Relaxed crystal structures

Na4MgGe2Se6 (C2), relaxed in r2SCAN:
{"group": "C2", "cell": {"a": 7.74, "b": 11.987, "c": 7.103, "beta": 106.87}, "sites": [["Na", "2a", 0, 0, 0], ["Na", "2a", 0, 0.3096, 0], ["Na", "2a", 0, 0.6755, 0], ["Na", "2b", 0, 0.8467, 0.5], ["Mg", "2b", 0, 0.4854, 0.5], ["Ge", "4c", 0.1627, 0.162, 0.5562], ["Se", "4c", 0.2254, 0.5042, 0.2509], ["Se", "4c", 0.2295, 0.6511, 0.7209], ["Se", "4c", 0.2327, 0.3316, 0.7355]]}

NaNbSe2 (P-6m2), relaxed in r2SCAN:
{"group": "P-6m2", "cell": {"a": 3.561, "c": 7.497}, "sites": [["Nb", "1c", "1/3", "2/3", 0], ["Na", "1f", "2/3", "1/3", 0.5], ["Se", "2g", 0, 0, 0.2192]]}

NaScTeSe (P3m1), relaxed in r2SCAN:
{"group": "P3m1", "cell": {"a": 4.067, "c": 14.543}, "sites": [["Na", "1a", 0, 0, 0], ["Se", "1b", "1/3", "2/3", 0.1306], ["Sc", "1c", "2/3", "1/3", 0.229], ["Te", "1a", 0, 0, 0.3486], ["Na", "1b", "1/3", "2/3", 0.4995], ["Te", "1a", 0, 0, 0.6514], ["Sc", "1b", "1/3", "2/3", 0.7714], ["Se", "1c", "2/3", "1/3", 0.8697]]}

Na3Sc3Te2Se4 (R3m), relaxed in r2SCAN:
{"group": "R3m", "cell": {"a": 4.018, "c": 64.289}, "sites": [["Sc", "3a", 0, 0, 0], ["Se", "3a", 0, 0, 0.6897], ["Na", "3a", 0, 0, 0.386], ["Se", "3a", 0, 0, 0.0824], ["Sc", "3a", 0, 0, 0.7716], ["Te", "3a", 0, 0, 0.4656], ["Na", "3a", 0, 0, 0.1666], ["Te", "3a", 0, 0, 0.5344], ["Sc", "3a", 0, 0, 0.2285], ["Se", "3a", 0, 0, 0.9176], ["Na", "3a", 0, 0, 0.614], ["Se", "3a", 0, 0, 0.3103]]}

Na3Y3Te2Se4 (R3m), relaxed in r2SCAN:
{"group": "R3m", "cell": {"a": 4.215, "c": 64.858}, "sites": [["Y", "3a", 0, 0, 0], ["Se", "3a", 0, 0, 0.6909], ["Na", "3a", 0, 0, 0.3859], ["Se", "3a", 0, 0, 0.0811], ["Y", "3a", 0, 0, 0.7716], ["Te", "3a", 0, 0, 0.4669], ["Na", "3a", 0, 0, 0.1663], ["Te", "3a", 0, 0, 0.5331], ["Y", "3a", 0, 0, 0.2284], ["Se", "3a", 0, 0, 0.919], ["Na", "3a", 0, 0, 0.614], ["Se", "3a", 0, 0, 0.3092]]}
